Relaxed crystal structures

Sr2Mn3ZnGe4 (P-4m2), relaxed in r2SCAN:
{"group": "P-4m2", "cell": {"a": 4.313, "c": 10.897}, "sites": [["Sr", "2g", 0, 0.5, 0.249], ["Mn", "1a", 0, 0, 0], ["Mn", "1b", 0.5, 0.5, 0], ["Mn", "1c", 0.5, 0.5, 0.5], ["Zn", "1d", 0, 0, 0.5], ["Ge", "2g", 0, 0.5, 0.6287], ["Ge", "2g", 0, 0.5, 0.8714]]}

Ba2Mn3ZnGe4 (P4/nmm), relaxed in r2SCAN:
{"group": "P4/nmm", "origin": 2, "cell": {"a": 4.489, "c": 21.705}, "sites": [["Zn", "2a", 0.75, 0.25, 0], ["Mn", "2b", 0.75, 0.25, 0.5], ["Mn", "4f", 0.75, 0.25, 0.2479], ["Ba", "2c", 0.25, 0.25, 0.3743], ["Ba", "2c", 0.25, 0.25, 0.8793], ["Ge", "2c", 0.25, 0.25, 0.0625], ["Ge", "2c", 0.25, 0.25, 0.1855], ["Ge", "2c", 0.25, 0.25, 0.562], ["Ge", "2c", 0.25, 0.25, 0.69]]}

K2Mn3AlGe4 (P4/nmm), relaxed in r2SCAN:
{"group": "P4/nmm", "origin": 2, "cell": {"a": 4.411, "c": 21.636}, "sites": [["Al", "2a", 0.75, 0.25, 0], ["Mn", "2b", 0.75, 0.25, 0.5], ["Mn", "4f", 0.75, 0.25, 0.2507], ["K", "2c", 0.25, 0.25, 0.3756], ["K", "2c", 0.25, 0.25, 0.8725], ["Ge", "2c", 0.25, 0.25, 0.0664], ["Ge", "2c", 0.25, 0.25, 0.1882], ["Ge", "2c", 0.25, 0.25, 0.5643], ["Ge", "2c", 0.25, 0.25, 0.6858]]}

BaMn2Ge4As3 (Amm2), relaxed in r2SCAN:
{"group": "Amm2", "cell": {"a": 3.926, "b": 4.212, "c": 28.505}, "sites": [["Mn", "2a", 0, 0, -0.0108], ["Mn", "2b", 0.5, 0, 0.5], ["As", "2a", 0, 0, 0.4425], ["As", "2b", 0.5, 0, 0.0497], ["As", "2a", 0, 0, 0.3095], ["Ge", "2a", 0, 0, 0.1087], ["Ge", "2a", 0, 0, 0.6568], ["Ge", "2b", 0.5, 0, 0.7078], ["Ge", "2b", 0.5, 0, 0.256], ["Ba", "2b", 0.5, 0, 0.872]]}

Li3MnGe4As2 (Pmmn), relaxed in r2SCAN:
{"group": "Pmmn", "origin": 1, "cell": {"a": 3.929, "b": 4.164, "c": 24.457}, "sites": [["Mn", "2a", 0, 0, 0.0019], ["As", "2b", 0, 0.5, 0.062], ["As", "2b", 0, 0.5, 0.8064], ["Li", "2a", 0, 0, 0.1236], ["Li", "2a", 0, 0, 0.8652], ["Li", "2a", 0, 0, 0.5057], ["Ge", "2a", 0, 0, 0.2541], ["Ge", "2b", 0, 0.5, 0.3102], ["Ge", "2a", 0, 0, 0.63], ["Ge", "2b", 0, 0.5, 0.5729]]}

Sr3MnGe4As2 (P-3m1), relaxed in r2SCAN:
{"group": "P-3m1", "cell": {"a": 4.258, "c": 32.019}, "sites": [["Mn", "2d", "1/3", "2/3", 0.0263], ["As", "2d", "1/3", "2/3", 0.9477], ["As", "2d", "1/3", "2/3", 0.1776], ["Sr", "2c", 0, 0, 0.1138], ["Sr", "2c", 0, 0, 0.2636], ["Sr", "2c", 0, 0, 0.4212], ["Ge", "2d", "1/3", "2/3", 0.801], ["Ge", "2d", "1/3", "2/3", 0.3276], ["Ge", "2d", "1/3", "2/3", 0.6423], ["Ge", "2d", "1/3", "2/3", 0.4848]]}

Ba3MnGe4Sb2 (Cmcm), relaxed in r2SCAN:
{"group": "Cmcm", "cell": {"a": 4.713, "b": 53.098, "c": 4.711}, "sites": [["Mn", "4c", 0, 0.25, 0.25], ["Sb", "4c", 0, 0.7225, 0.25], ["Sb", "4c", 0, 0.6553, 0.25], ["Ba", "4c", 0, 0.8139, 0.25], ["Ba", "4c", 0, 0.1058, 0.25], ["Ba", "4c", 0, 0.5352, 0.25], ["Ge", "4c", 0, 0.3716, 0.25], ["Ge", "4c", 0, 0.4182, 0.25], ["Ge", "4c", 0, 0.942, 0.25], ["Ge", "4c", 0, 0.9882, 0.25]]}

Ca3MnGe4As2 (P-3m1), relaxed in r2SCAN:
{"group": "P-3m1", "cell": {"a": 4.054, "c": 33.437}, "sites": [["Mn", "2d", "1/3", "2/3", 0.0247], ["As", "2d", "1/3", "2/3", 0.9489], ["As", "2d", "1/3", "2/3", 0.1638], ["Ca", "2c", 0, 0, 0.1116], ["Ca", "2d", "1/3", "2/3", 0.7854], ["Ca", "2c", 0, 0, 0.3716], ["Ge", "2c", 0, 0, 0.2789], ["Ge", "2d", "1/3", "2/3", 0.3099], ["Ge", "2d", "1/3", "2/3", 0.5653], ["Ge", "2c", 0, 0, 0.4635]]}

Sr3MnGe4As2 (P-3m1), relaxed in r2SCAN:
{"group": "P-3m1", "cell": {"a": 4.152, "c": 35.191}, "sites": [["Mn", "2d", "1/3", "2/3", 0.024], ["As", "2d", "1/3", "2/3", 0.9522], ["As", "2d", "1/3", "2/3", 0.1638], ["Sr", "2c", 0, 0, 0.109], ["Sr", "2d", "1/3", "2/3", 0.782], ["Sr", "2c", 0, 0, 0.3737], ["Ge", "2c", 0, 0, 0.2812], ["Ge", "2d", "1/3", "2/3", 0.3101], ["Ge", "2d", "1/3", "2/3", 0.5613], ["Ge", "2c", 0, 0, 0.4653]]}

Ba2Mn3CuGe4 (P4/nmm), relaxed in r2SCAN:
{"group": "P4/nmm", "origin": 2, "cell": {"a": 4.438, "c": 21.837}, "sites": [["Cu", "2a", 0.75, 0.25, 0], ["Mn", "2b", 0.75, 0.25, 0.5], ["Mn", "4f", 0.75, 0.25, 0.2472], ["Ba", "2c", 0.25, 0.25, 0.3731], ["Ba", "2c", 0.25, 0.25, 0.8815], ["Ge", "2c", 0.25, 0.25, 0.0542], ["Ge", "2c", 0.25, 0.25, 0.1839], ["Ge", "2c", 0.25, 0.25, 0.5622], ["Ge", "2c", 0.25, 0.25, 0.6901]]}
